Relaxed surfaces of Ba2MnSe3 (Pnma)

Miller indices refer to the conventional cell with roughly a = 9.1 Å, b = 4.5 Å, c = 17.7 Å. A slab's termination, or an adsorbate's site, needn't be the most stable one. Unless it was free, the lattice is the bulk crystal's, which may come from another functional.

A (112) slab (48 Ba, 24 Mn and 72 Se atoms), relaxed in r2SCAN+rVV10:
144
Lattice="19.8391 0 0 -4.0078 19.8967 0 0 0 26.076" pbc="T T F"
Se 8.855 3.141 7.967
Se 6.851 13.09 7.967
Ba 17.639 2.172 8.117
Ba 15.635 12.12 8.117
Ba 3.404 8.435 8.195
Ba 1.4 18.383 8.195
Se 14.562 2.703 8.251
Se 12.558 12.651 8.251
Mn 15.342 4.985 8.518
Ba 7.173 5.568 8.539
Mn 13.338 14.934 8.518
Ba 5.169 15.516 8.539
Mn 2.488 0.691 8.717
Mn 0.484 10.639 8.717
Ba 11.611 4.008 9.039
Ba 9.607 13.957 9.039
Se 3.702 5.504 9.239
Se 14 6.874 9.217
Se 0.333 8.24 9.157
Se 1.698 15.453 9.239
Se 11.996 16.822 9.217
Se -1.671 18.188 9.157
Se 4.76 1.484 9.255
Se 17.693 5.037 9.265
Se 2.756 11.433 9.255
Se 15.689 14.985 9.265
Se 6.168 8.566 9.446
Se 4.164 18.514 9.446
Se 0.613 1.952 9.58
Se -1.391 11.9 9.58
Se 9.891 6.894 9.664
Ba 11.962 9.389 9.703
Se 7.887 16.842 9.664
Ba 9.958 19.337 9.703
Se 11.347 0.976 10.348
Ba 16.975 8.063 10.278
Se 9.343 10.924 10.348
Ba 14.971 18.012 10.278
Ba 8.138 1.615 10.586
Ba 0.903 5.05 10.63
Mn 8.387 8.642 10.645
Ba 6.134 11.563 10.586
Ba -1.101 14.998 10.63
Mn 6.384 18.591 10.645
Mn 4.523 3.633 10.669
Mn 2.52 13.581 10.669
Se 16.965 0.652 10.778
Se 14.961 10.601 10.778
Se 6.752 4.471 11.518
Se 4.748 14.419 11.518
Mn 19.153 1.557 11.719
Ba 15.748 3.579 11.728
Mn 17.149 11.505 11.719
Ba 13.744 13.528 11.728
Mn 13.472 6.559 11.755
Mn 11.468 16.508 11.755
Ba 3.252 0.119 11.887
Ba 1.248 10.068 11.887
Ba 4.986 7.125 12.094
Ba 2.982 17.073 12.094
Se 12.605 4.267 12.185
Se 10.601 14.215 12.185
Ba 9.736 5.639 12.666
Ba 7.732 15.588 12.666
Se 3.058 3.274 12.787
Se 1.054 13.223 12.787
Se 15.724 6.588 12.905
Se 12.019 8.331 12.858
Se 13.72 16.536 12.905
Se 10.015 18.279 12.858
Se 1.702 7.082 13.04
Se -1.699 9.626 13.036
Se -0.302 17.031 13.04
Se -3.703 19.574 13.036
Se 6.122 0.172 13.171
Se 7.823 8.377 13.218
Se 4.118 10.121 13.171
Se 5.819 18.326 13.218
Se 18.788 3.486 13.289
Se 16.784 13.434 13.289
Ba 12.11 1.121 13.411
Ba 10.106 11.069 13.411
Se 9.24 2.493 13.891
Se 7.237 12.441 13.891
Ba 14.856 9.584 13.982
Ba 12.852 19.532 13.982
Ba -1.245 6.641 14.189
Ba -3.249 16.589 14.189
Mn 8.374 0.201 14.321
Ba 6.098 3.181 14.348
Mn 6.37 10.149 14.321
Ba 4.094 13.129 14.348
Mn 2.693 5.203 14.357
Mn 0.689 15.152 14.357
Se 15.094 2.289 14.558
Se 13.09 12.238 14.558
Se 4.881 6.107 15.298
Se 2.877 16.056 15.298
Ba 1.104 1.71 15.446
Mn 17.322 3.127 15.407
Mn 11.454 8.066 15.431
Ba -0.9 11.658 15.446
Mn 15.318 13.076 15.407
Mn 9.451 18.014 15.431
Ba 13.708 5.145 15.49
Ba 11.704 15.094 15.49
Se 10.499 5.784 15.728
Se 8.495 15.733 15.728
Ba 2.867 8.645 15.798
Ba 0.863 18.593 15.798
Ba 7.88 7.319 16.373
Se 9.951 9.815 16.413
Ba 5.876 17.268 16.373
Se 7.947 19.763 16.413
Se 1.394 4.808 16.496
Se -0.61 14.756 16.496
Se 13.674 8.142 16.63
Se 11.67 18.091 16.63
Se 18.144 1.256 16.838
Se 4.153 1.723 16.811
Se 17.086 5.276 16.822
Se 16.14 11.204 16.838
Se 2.149 11.672 16.811
Se 15.082 15.224 16.822
Se -0.33 8.468 16.919
Se 5.842 9.834 16.859
Se -2.334 18.417 16.919
Se 3.838 19.783 16.859
Ba 10.235 2.752 17.037
Ba 8.231 12.7 17.037
Mn -0.481 6.069 17.359
Mn -2.485 16.017 17.359
Ba 14.673 1.192 17.537
Ba 12.669 11.141 17.537
Mn 6.504 1.775 17.559
Mn 4.5 11.723 17.559
Se 7.284 4.057 17.825
Se 5.28 14.006 17.825
Ba 16.438 8.273 17.881
Ba 14.434 18.222 17.881
Ba 4.207 4.588 17.959
Ba 2.203 14.536 17.959
Se 12.991 3.619 18.109
Se 10.987 13.567 18.109

A (013) slab (48 Ba, 24 Mn and 72 Se atoms), relaxed in r2SCAN+rVV10:
144
Lattice="9.1171 0 0 -0.0092 44.4095 0 0 0 26.9718" pbc="T T F"
Se 5.826 0.791 7.942
Se 7.844 11.894 7.942
Se 5.821 22.996 7.942
Se 7.84 34.099 7.942
Se 4.548 8.609 8.51
Se 0 19.71 8.51
Se 4.543 30.813 8.51
Se -0.004 41.915 8.51
Ba 6.935 6.792 9.541
Ba 0.881 10.276 9.494
Ba 6.731 17.893 9.541
Ba 3.669 21.378 9.495
Ba 6.931 28.997 9.541
Ba 0.876 32.481 9.494
Ba 6.726 40.097 9.541
Ba 3.664 43.582 9.495
Mn 5.82 2.475 9.597
Mn 7.85 13.577 9.598
Mn 5.815 24.68 9.597
Mn 7.846 35.782 9.598
Se 1.04 7.067 9.876
Se 3.51 18.17 9.875
Se 1.035 29.272 9.876
Se 3.505 40.375 9.875
Se 7.964 3.635 9.965
Se 5.704 14.734 9.965
Se 7.96 25.839 9.965
Se 5.699 36.939 9.965
Ba 8.238 0.08 10.064
Ba 5.432 11.183 10.065
Ba 8.233 22.285 10.064
Ba 5.428 33.388 10.065
Ba 2.033 4.229 10.478
Mn 3.366 7.861 10.49
Ba 2.518 15.331 10.477
Mn 1.183 18.963 10.49
Ba 2.028 26.433 10.478
Mn 3.361 30.066 10.49
Ba 2.514 37.536 10.477
Mn 1.178 41.167 10.49
Se 7.588 9.301 11.483
Se 6.08 20.402 11.482
Se 7.583 31.506 11.483
Se 6.075 42.607 11.482
Se 4.327 1.938 11.552
Se 0.228 13.042 11.55
Se 4.322 24.143 11.552
Se 0.224 35.246 11.55
Se 4.578 6.02 11.84
Se 9.089 17.12 11.84
Se 4.574 28.224 11.84
Se 9.084 39.325 11.84
Se 2.946 9.926 11.964
Se 1.604 21.027 11.964
Se 2.941 32.131 11.964
Se 1.599 43.232 11.964
Mn 5.615 0.197 12.941
Mn 8.057 11.301 12.942
Mn 5.61 22.402 12.941
Mn 8.053 33.506 12.942
Ba 6.989 3.992 13.014
Ba 6.679 15.094 13.014
Ba 6.984 26.196 13.014
Ba 6.675 37.299 13.014
Ba 0.803 7.749 13.152
Ba 3.748 18.85 13.152
Ba 0.799 29.953 13.152
Ba 3.743 41.055 13.152
Se 7.936 0.974 13.493
Se 1.178 4.401 13.478
Se 5.735 12.076 13.494
Se 3.374 15.504 13.478
Se 7.931 23.179 13.493
Se 1.173 26.606 13.478
Se 5.73 34.281 13.494
Se 3.37 37.708 13.478
Ba 5.362 8.729 13.82
Ba 8.306 19.831 13.82
Ba 5.357 30.934 13.82
Ba 8.302 42.036 13.82
Ba 2.125 1.384 13.958
Mn 3.499 5.178 14.031
Ba 2.43 12.486 13.958
Mn 1.052 16.278 14.029
Ba 2.12 23.588 13.958
Mn 3.495 27.382 14.031
Ba 2.426 34.691 13.958
Mn 1.047 38.483 14.029
Se 7.506 6.552 15.008
Se 6.163 17.654 15.008
Se 7.501 28.757 15.008
Se 6.159 39.858 15.008
Se 0.021 10.46 15.132
Se 4.531 21.56 15.132
Se 0.016 32.665 15.132
Se 4.526 43.765 15.132
Se 4.787 3.437 15.42
Se 8.881 14.538 15.422
Se 4.782 25.642 15.42
Se 8.876 36.743 15.422
Se 3.029 7.178 15.49
Se 1.522 18.278 15.489
Se 3.025 29.383 15.49
Se 1.517 40.483 15.489
Ba 7.081 1.146 16.494
Mn 7.927 8.617 16.482
Ba 6.591 12.249 16.494
Mn 5.744 19.719 16.482
Ba 7.077 23.351 16.494
Mn 7.922 30.822 16.482
Ba 6.587 34.454 16.494
Mn 5.739 41.924 16.482
Ba 0.876 5.295 16.907
Ba 3.677 16.397 16.907
Ba 0.871 27.499 16.907
Ba 3.672 38.602 16.907
Se 1.15 1.741 17.007
Se 3.406 12.845 17.007
Se 1.145 23.945 17.007
Se 3.401 35.05 17.007
Se 5.6 9.41 17.096
Se 8.069 20.513 17.096
Se 5.595 31.615 17.096
Se 8.065 42.717 17.096
Mn 3.294 2.9 17.375
Ba 2.378 9.687 17.431
Mn 1.259 14.003 17.374
Ba 2.174 20.788 17.43
Mn 3.29 25.105 17.375
Ba 2.374 31.892 17.431
Mn 1.254 36.207 17.374
Ba 2.17 42.992 17.43
Ba 5.44 6.202 17.477
Ba 8.229 17.304 17.477
Ba 5.436 28.407 17.477
Ba 8.224 39.509 17.477
Se 9.109 7.869 18.462
Se 4.562 18.971 18.462
Se 9.105 30.074 18.462
Se 4.557 41.176 18.462
Se 3.288 4.584 19.03
Se 1.265 15.686 19.03
Se 3.284 26.789 19.03
Se 1.261 37.891 19.03

A (014) slab (32 Ba, 16 Mn and 48 Se atoms), relaxed in r2SCAN+rVV10:
96
Lattice="9.1171 0 0 -0.0062 25.1455 0 0 0 30.5251" pbc="T T F"
Se 7.582 12.987 7.917
Se 1.459 7.939 8.882
Ba 0.536 11.048 9.214
Ba 2.69 4.994 9.346
Se 5.991 23.87 9.477
Se 0.104 20.77 9.628
Mn 7.867 14.521 9.713
Mn 3.4 8.536 10.141
Se 4.478 2.658 10.259
Ba 5.433 12.306 10.257
Ba 6.812 18.904 10.347
Se 5.777 15.641 10.378
Se 3.572 19.028 10.727
Ba 3.749 22.306 10.836
Ba 2.527 16.194 10.904
Mn 5.766 0.608 11
Se 4.7 6.713 11.144
Se 7.401 9.953 11.056
Se 2.953 10.6 11.418
Mn 1.26 19.765 11.488
Se 0.174 13.619 11.59
Ba 8.235 23.155 11.561
Ba 6.806 4.262 11.843
Se 8.08 1.339 11.917
Se 1.098 4.887 12.082
Ba 2.232 1.865 12.445
Ba 0.639 8.135 12.378
Se 0.046 17.707 12.56
Se 6.179 20.937 12.667
Mn 8.001 11.688 12.783
Mn 3.355 5.585 13.022
Se 4.467 24.659 13.182
Se 1.676 21.54 13.265
Ba 5.3 9.106 13.386
Ba 6.816 15.545 13.43
Se 5.726 12.502 13.527
Se 3.445 15.825 13.852
Ba 2.363 12.805 13.96
Ba 3.83 19.238 14.05
Se 4.522 3.646 14.185
Se 7.45 6.78 14.169
Mn 5.666 22.745 14.34
Mn 1.163 16.632 14.605
Se 2.83 7.396 14.706
Se 9.111 10.529 14.774
Ba 6.92 1.269 14.949
Ba 8.389 20.157 14.928
Se 7.963 23.417 15.073
Se 1.148 1.729 15.452
Ba 0.722 4.989 15.598
Ba 2.192 23.877 15.576
Se 0.001 14.615 15.752
Se 6.281 17.75 15.819
Mn 7.949 8.512 15.921
Mn 3.446 2.401 16.186
Se 4.589 21.5 16.34
Se 1.661 18.365 16.357
Ba 5.281 5.908 16.476
Ba 6.75 12.339 16.567
Se 5.667 9.319 16.674
Se 3.385 12.643 16.999
Ba 2.295 9.6 17.097
Ba 3.812 16.04 17.139
Se 4.645 0.488 17.342
Se 7.435 3.606 17.26
Mn 5.756 19.561 17.503
Mn 1.111 13.457 17.743
Se 2.932 4.207 17.859
Se 9.066 7.438 17.966
Ba 8.471 17.01 18.149
Ba 6.879 23.281 18.08
Se 8.013 20.259 18.442
Se 1.032 23.806 18.607
Ba 2.305 20.883 18.682
Se 8.94 11.526 18.936
Ba 0.874 1.99 18.965
Mn 7.851 5.38 19.038
Se 6.158 14.544 19.108
Se 4.413 18.433 19.381
Se 1.711 15.193 19.469
Mn 3.345 24.536 19.525
Ba 6.585 8.951 19.623
Ba 5.36 2.84 19.689
Se 5.539 6.118 19.798
Se 3.335 9.504 20.149
Ba 2.298 6.239 20.18
Ba 3.677 12.839 20.268
Se 4.634 22.487 20.264
Mn 5.709 16.607 20.385
Mn 1.245 10.623 20.815
Se 9.005 4.374 20.898
Se 3.12 1.275 21.047
Ba 6.421 20.152 21.178
Ba 8.576 14.098 21.312
Se 7.652 17.207 21.641
Se 1.529 12.158 22.61

A (110) slab (48 Ba, 24 Mn and 72 Se atoms), relaxed in r2SCAN+rVV10:
144
Lattice="17.7207 0 0 0 20.2963 0 0 0 28.4716" pbc="T T F"
Ba 13.753 2.262 8.206
Ba 13.753 12.41 8.206
Se 10.826 1.05 8.484
Se 10.826 11.198 8.484
Se 1.349 0.507 8.677
Se 1.349 10.655 8.677
Se 12.677 5.193 8.829
Se 12.677 15.342 8.829
Mn 15.094 5.587 9.146
Mn 15.094 15.735 9.146
Ba 9.59 4.044 9.35
Ba 8.034 9.568 9.445
Ba 9.59 14.192 9.35
Ba 8.034 19.717 9.445
Se 4.956 9.086 9.476
Se 4.956 19.234 9.476
Se 16.311 3.551 9.569
Se 16.311 13.699 9.569
Mn 2.558 8.932 9.786
Mn 2.558 19.08 9.786
Ba 12.549 8.236 10.117
Ba 12.549 18.384 10.117
Ba 3.88 1.899 10.328
Se 15.825 7.581 10.315
Ba 3.88 12.047 10.328
Se 15.825 17.729 10.315
Se 7.135 2.378 10.366
Se 7.135 12.526 10.366
Se 7.905 6.448 10.542
Se 7.905 16.596 10.542
Ba 17.072 0.4 11.029
Mn 11.262 1.307 10.961
Ba 17.072 10.549 11.029
Mn 11.262 11.455 10.961
Se 13.768 0.934 11.087
Se 13.768 11.083 11.087
Ba 0.723 5.345 11.229
Ba 0.723 15.493 11.229
Se 4.018 4.975 11.315
Se 4.018 15.123 11.315
Mn 6.5 4.552 11.499
Mn 6.5 14.7 11.499
Se 10.116 9.481 11.936
Se 10.116 19.629 11.936
Ba 13.898 4.074 12.094
Ba 13.898 14.222 12.094
Se 1.776 8.445 12.19
Se 1.776 18.593 12.19
Se 10.684 3.371 12.35
Ba 5.136 7.793 12.379
Se 10.684 13.519 12.35
Ba 5.136 17.941 12.379
Se 1.28 2.409 12.613
Se 1.28 12.557 12.613
Mn 15.324 7.454 12.828
Mn 15.324 17.602 12.828
Se 12.854 6.993 13.039
Se 12.854 17.141 13.039
Ba 9.608 6.466 13.251
Ba 9.608 16.614 13.251
Se 4.819 0.823 13.373
Ba 8.063 1.411 13.365
Se 4.819 10.971 13.373
Ba 8.063 11.56 13.365
Mn 2.371 0.37 13.57
Mn 2.371 10.518 13.57
Se 16.44 5.395 13.724
Se 16.44 15.543 13.724
Se 7.038 4.499 14.111
Ba 12.652 10.117 14.123
Se 7.038 14.647 14.111
Ba 12.652 20.265 14.123
Ba 3.791 3.771 14.349
Ba 3.791 13.92 14.349
Se 15.899 9.389 14.361
Se 15.899 19.538 14.361
Se 7.58 8.493 14.747
Se 7.58 18.641 14.747
Mn 11.231 3.37 14.902
Mn 11.231 13.518 14.902
Ba 16.923 2.329 15.107
Se 13.68 2.918 15.099
Ba 16.923 12.477 15.107
Se 13.68 13.066 15.099
Ba 0.748 7.422 15.221
Ba 0.748 17.57 15.221
Se 3.993 6.896 15.432
Se 3.993 17.044 15.432
Mn 6.463 6.435 15.644
Mn 6.463 16.583 15.644
Se 10.14 1.332 15.859
Se 10.14 11.48 15.859
Se 1.824 0.37 16.122
Ba 13.996 6.096 16.093
Se 1.824 10.518 16.122
Ba 13.996 16.244 16.093
Se 10.636 5.444 16.281
Se 10.636 15.592 16.281
Ba 5.038 9.815 16.377
Ba 5.038 19.963 16.377
Se 1.256 4.408 16.535
Se 1.256 14.556 16.535
Mn 15.361 9.337 16.972
Mn 15.361 19.485 16.972
Ba 9.583 8.544 17.243
Se 12.878 8.914 17.157
Ba 9.583 18.692 17.243
Se 12.878 19.062 17.157
Se 4.908 2.806 17.384
Ba 8.212 3.34 17.442
Se 4.908 12.954 17.384
Ba 8.212 13.488 17.442
Mn 2.402 2.433 17.51
Mn 2.402 12.582 17.51
Se 16.765 7.441 17.93
Se 16.765 17.589 17.93
Se 15.995 1.362 18.106
Ba 12.74 1.841 18.144
Se 15.995 11.51 18.106
Ba 12.74 11.989 18.144
Se 6.965 6.307 18.156
Se 6.965 16.456 18.156
Ba 3.689 5.653 18.355
Ba 3.689 15.801 18.355
Mn 11.418 4.957 18.686
Mn 11.418 15.105 18.686
Se 7.451 0.19 18.902
Se 7.451 10.338 18.902
Ba 16.894 4.32 19.026
Se 13.816 4.803 18.996
Ba 16.894 14.468 19.026
Se 13.816 14.951 18.996
Ba 0.73 9.845 19.122
Ba 0.73 19.993 19.122
Mn 6.233 8.301 19.326
Mn 6.233 18.45 19.326
Se 3.816 8.695 19.643
Se 3.816 18.843 19.643
Se 10.209 3.234 19.795
Se 10.209 13.382 19.795
Se 1.965 2.691 19.988
Se 1.965 12.839 19.988
Ba 4.893 1.479 20.265
Ba 4.893 11.627 20.265
